Relaxed structures: Pnnm OsAs2(010) on F-43m InP(110)

6 cells of OsAs2(010) on 4 of InP(110), with [001] along [001]; the film is strained by +2.6% and −2.8% in the plane and −0.3% along its normal. The learned potential PET-MAD placed the film on the substrate, for up to three pairs of terminations. DFT then relaxed up to 6 Å on each side of the interface, with the rest of the substrate held and the rest of the film rigid, and the same atoms of each slab alone.

The interface (96 As, 44 In, 48 Os and 44 P atoms), relaxed in r2SCAN+rVV10:
232
Lattice="0 5.886 0 -16.6482 0 0 0 0 60.48" pbc="T T F"
P -14.569 4.235 7.197
P -10.407 4.235 7.197
P -6.245 4.235 7.197
P -2.083 4.235 7.197
In -12.489 5.468 7.858
In -8.327 5.468 7.858
In -4.165 5.468 7.858
In -0.003 5.468 7.858
In -14.565 2.93 9.417
In -10.403 2.93 9.417
In -6.24 2.93 9.417
In -2.079 2.93 9.417
P -16.646 1.466 9.517
P -12.484 1.466 9.517
P -8.322 1.466 9.517
P -4.16 1.466 9.517
P -14.566 4.383 11.551
P -10.404 4.383 11.551
P -6.242 4.383 11.551
P -2.08 4.383 11.551
In -16.646 5.865 11.611
In -12.484 5.865 11.611
In -8.322 5.865 11.611
In -4.16 5.865 11.611
P -12.486 1.472 13.657
P -8.324 1.472 13.657
P -4.162 1.472 13.657
P 0 1.472 13.657
In -14.567 2.943 13.657
In -10.405 2.943 13.657
In -6.243 2.943 13.657
In -2.081 2.943 13.657
In -12.486 0 15.738
In -8.324 0 15.738
In -4.162 0 15.738
In 0 0 15.738
P -14.567 4.415 15.738
P -10.405 4.415 15.738
P -6.243 4.415 15.738
P -2.081 4.415 15.738
P -12.486 1.472 17.819
P -8.324 1.472 17.819
P -4.162 1.472 17.819
P 0 1.472 17.819
In -14.567 2.943 17.819
In -10.405 2.943 17.819
In -6.243 2.943 17.819
In -2.081 2.943 17.819
In -12.486 0 19.9
In -8.324 0 19.9
In -4.162 0 19.9
In 0 0 19.9
P -14.567 4.415 19.9
P -10.405 4.415 19.9
P -6.243 4.415 19.9
P -2.081 4.415 19.9
P -12.486 1.472 21.981
P -8.324 1.472 21.981
P -4.162 1.472 21.981
P 0 1.472 21.981
In -14.567 2.943 21.981
In -10.405 2.943 21.981
In -6.243 2.943 21.981
In -2.081 2.943 21.981
In -12.509 5.817 24.038
In -4.166 5.809 23.966
In -8.327 5.879 24.011
In -16.611 0.065 24.117
P -14.592 4.38 24.104
P -10.379 4.387 24.077
P -6.273 4.393 24.08
P -2.047 4.449 24.075
P -4.194 1.59 25.881
P -12.475 1.405 26.083
In -10.408 2.787 26.081
P -8.297 1.297 26.176
P -16.635 1.651 26.156
In -6.305 2.914 26.171
In -2.111 3.005 26.188
In -14.436 3.002 26.309
In -8.381 5.151 27.74
In -4.49 0.054 27.765
P -14.372 5.029 27.892
P -2.241 4.752 28.112
In -0.121 0.357 28.313
P -10.726 4.014 28.268
In -11.966 0.424 28.409
P -6.062 4.105 28.483
As -8.921 2.03 29.839
As -3.371 1.995 29.838
As -14.402 2.011 29.961
As -14.51 4.856 30.163
As -3.22 4.83 30.268
As -8.83 5.181 30.273
Os -5.167 3.469 30.802
Os -10.544 3.583 30.793
Os -5.047 0.526 30.873
Os -16.197 0.586 30.916
Os -10.772 0.652 30.921
Os -16.239 3.411 31.009
As -7.023 2.004 31.588
As -1.483 1.979 31.611
As -12.549 2.124 31.636
As -12.474 4.966 31.637
As -6.895 5.003 31.748
As -1.292 4.959 31.774
As -4.21 0.546 33.096
As -15.282 0.581 33.139
As -9.78 0.593 33.127
As -9.74 3.522 33.072
As -4.226 3.47 33.088
As -15.312 3.493 33.158
Os -7.921 2.038 33.922
Os -2.405 2.022 33.921
Os -13.461 2.051 33.948
Os -13.483 4.984 33.92
Os -2.383 4.966 33.931
Os -7.909 4.981 33.953
As -11.633 3.517 34.739
As -11.657 0.567 34.767
As -6.122 0.57 34.76
As -0.558 0.568 34.766
As -6.112 3.498 34.754
As -0.584 3.484 34.775
As -14.425 2.046 36.195
As -8.876 2.046 36.195
As -3.326 2.046 36.195
As -14.425 4.989 36.195
As -8.876 4.989 36.195
As -3.326 4.989 36.195
Os -16.253 0.555 37.02
Os -10.703 0.555 37.02
Os -5.154 0.555 37.02
Os -16.253 3.498 37.02
Os -10.703 3.498 37.02
Os -5.154 3.498 37.02
As -12.53 2.017 37.838
As -6.98 2.017 37.838
As -1.431 2.017 37.838
As -12.53 4.96 37.838
As -6.98 4.96 37.838
As -1.431 4.96 37.838
As -15.302 0.546 39.286
As -9.752 0.546 39.286
As -4.203 0.546 39.286
As -15.302 3.489 39.286
As -9.752 3.489 39.286
As -4.203 3.489 39.286
Os -13.475 2.023 40.105
Os -7.926 2.023 40.105
Os -2.376 2.023 40.105
Os -13.475 4.966 40.105
Os -7.926 4.966 40.105
Os -2.376 4.966 40.105
As -11.646 0.57 40.929
As -6.097 0.57 40.929
As -0.548 0.57 40.929
As -11.646 3.513 40.929
As -6.097 3.513 40.929
As -0.548 3.513 40.929
As -14.425 2.046 42.373
As -8.876 2.046 42.373
As -3.326 2.046 42.373
As -14.425 4.989 42.373
As -8.876 4.989 42.373
As -3.326 4.989 42.373
Os -16.253 0.555 43.198
Os -10.703 0.555 43.198
Os -5.154 0.555 43.198
Os -16.253 3.498 43.198
Os -10.703 3.498 43.198
Os -5.154 3.498 43.198
As -12.53 2.017 44.016
As -6.98 2.017 44.016
As -1.431 2.017 44.016
As -12.53 4.96 44.016
As -6.98 4.96 44.016
As -1.431 4.96 44.016
As -15.302 0.546 45.464
As -9.752 0.546 45.464
As -4.203 0.546 45.464
As -15.302 3.489 45.464
As -9.752 3.489 45.464
As -4.203 3.489 45.464
Os -13.475 2.023 46.283
Os -7.926 2.023 46.283
Os -2.376 2.023 46.283
Os -13.475 4.966 46.283
Os -7.926 4.966 46.283
Os -2.376 4.966 46.283
As -11.646 0.57 47.107
As -6.097 0.57 47.107
As -0.548 0.57 47.107
As -11.646 3.513 47.107
As -6.097 3.513 47.107
As -0.548 3.513 47.107
As -14.448 2.027 48.533
As -8.899 2.027 48.533
As -3.349 2.027 48.533
As -14.448 4.97 48.533
As -8.899 4.97 48.533
As -3.349 4.97 48.533
Os -16.245 0.556 49.361
Os -10.696 0.556 49.361
Os -5.146 0.556 49.361
Os -16.245 3.499 49.361
Os -10.696 3.499 49.361
Os -5.146 3.499 49.361
As -12.537 2.029 50.161
As -6.988 2.029 50.161
As -1.438 2.029 50.161
As -12.537 4.972 50.161
As -6.988 4.972 50.161
As -1.438 4.972 50.161
As -15.274 0.559 51.66
As -9.724 0.559 51.66
As -4.175 0.559 51.66
As -15.274 3.502 51.66
As -9.724 3.502 51.66
As -4.175 3.502 51.66
Os -13.399 2.03 52.328
Os -7.85 2.03 52.328
Os -2.301 2.03 52.328
Os -13.399 4.973 52.328
Os -7.85 4.973 52.328
Os -2.301 4.973 52.328
As -11.686 0.56 53.344
As -6.136 0.56 53.344
As -0.587 0.56 53.344
As -11.686 3.503 53.344
As -6.136 3.503 53.344
As -0.587 3.503 53.344

The strained slab of Pnnm OsAs2(010) alone (96 As and 48 Os atoms), relaxed in r2SCAN+rVV10:
144
Lattice="0 5.886 0 -16.6482 0 0 0 0 38.4" pbc="T T F"
As -14.461 2.044 7.489
As -8.912 2.044 7.489
As -3.362 2.045 7.489
As -14.461 4.987 7.489
As -8.912 4.987 7.489
As -3.362 4.988 7.489
Os -16.181 0.573 8.526
Os -10.631 0.572 8.526
Os -5.082 0.574 8.526
Os -16.181 3.516 8.526
Os -10.631 3.515 8.526
Os -5.082 3.517 8.526
As -12.533 2.044 9.178
As -6.983 2.045 9.178
As -1.434 2.044 9.178
As -12.533 4.987 9.178
As -6.983 4.988 9.178
As -1.434 4.987 9.178
As -15.298 0.573 10.674
As -9.748 0.572 10.674
As -4.199 0.574 10.673
As -15.298 3.516 10.674
As -9.748 3.515 10.674
As -4.199 3.517 10.673
Os -13.472 2.045 11.481
Os -7.923 2.045 11.481
Os -2.373 2.046 11.481
Os -13.472 4.988 11.481
Os -7.923 4.988 11.481
Os -2.373 4.989 11.481
As -11.664 0.572 12.308
As -6.114 0.571 12.308
As -0.565 0.573 12.308
As -11.664 3.515 12.308
As -6.114 3.514 12.308
As -0.565 3.515 12.308
As -14.417 2.056 13.742
As -8.868 2.056 13.742
As -3.318 2.056 13.742
As -14.417 4.999 13.742
As -8.868 4.999 13.742
As -3.318 4.999 13.742
Os -16.245 0.564 14.567
Os -10.695 0.564 14.567
Os -5.146 0.564 14.567
Os -16.245 3.507 14.567
Os -10.695 3.507 14.567
Os -5.146 3.507 14.567
As -12.522 2.026 15.385
As -6.972 2.026 15.385
As -1.423 2.026 15.385
As -12.522 4.969 15.385
As -6.972 4.969 15.385
As -1.423 4.969 15.385
As -15.294 0.555 16.833
As -9.745 0.555 16.833
As -4.195 0.555 16.833
As -15.294 3.498 16.833
As -9.745 3.498 16.833
As -4.195 3.498 16.833
Os -13.467 2.033 17.653
Os -7.918 2.033 17.653
Os -2.368 2.033 17.653
Os -13.467 4.976 17.653
Os -7.918 4.976 17.653
Os -2.368 4.976 17.653
As -11.639 0.579 18.476
As -6.089 0.579 18.476
As -0.54 0.579 18.476
As -11.639 3.522 18.476
As -6.089 3.522 18.476
As -0.54 3.522 18.476
As -14.417 2.056 19.92
As -8.868 2.056 19.92
As -3.318 2.056 19.92
As -14.417 4.999 19.92
As -8.868 4.999 19.92
As -3.318 4.999 19.92
Os -16.245 0.564 20.745
Os -10.695 0.564 20.745
Os -5.146 0.564 20.745
Os -16.245 3.507 20.745
Os -10.695 3.507 20.745
Os -5.146 3.507 20.745
As -12.522 2.026 21.563
As -6.972 2.026 21.563
As -1.423 2.026 21.563
As -12.522 4.969 21.563
As -6.972 4.969 21.563
As -1.423 4.969 21.563
As -15.294 0.555 23.011
As -9.745 0.555 23.011
As -4.195 0.555 23.011
As -15.294 3.498 23.011
As -9.745 3.498 23.011
As -4.195 3.498 23.011
Os -13.467 2.033 23.831
Os -7.918 2.033 23.831
Os -2.368 2.033 23.831
Os -13.467 4.976 23.831
Os -7.918 4.976 23.831
Os -2.368 4.976 23.831
As -11.639 0.579 24.654
As -6.089 0.579 24.654
As -0.54 0.579 24.654
As -11.639 3.522 24.654
As -6.089 3.522 24.654
As -0.54 3.522 24.654
As -14.44 2.037 26.08
As -8.891 2.037 26.08
As -3.341 2.037 26.08
As -14.44 4.979 26.08
As -8.891 4.979 26.08
As -3.341 4.979 26.08
Os -16.237 0.565 26.909
Os -10.688 0.565 26.909
Os -5.139 0.565 26.909
Os -16.237 3.508 26.909
Os -10.688 3.508 26.909
Os -5.139 3.508 26.909
As -12.529 2.038 27.709
As -6.98 2.038 27.709
As -1.43 2.038 27.709
As -12.529 4.981 27.709
As -6.98 4.981 27.709
As -1.43 4.981 27.709
As -15.266 0.568 29.207
As -9.716 0.568 29.207
As -4.167 0.568 29.207
As -15.266 3.511 29.207
As -9.716 3.511 29.207
As -4.167 3.511 29.207
Os -13.391 2.039 29.875
Os -7.842 2.039 29.875
Os -2.293 2.039 29.875
Os -13.391 4.982 29.875
Os -7.842 4.982 29.875
Os -2.293 4.982 29.875
As -11.678 0.569 30.891
As -6.128 0.569 30.891
As -0.579 0.569 30.891
As -11.678 3.512 30.891
As -6.128 3.512 30.891
As -0.579 3.512 30.891
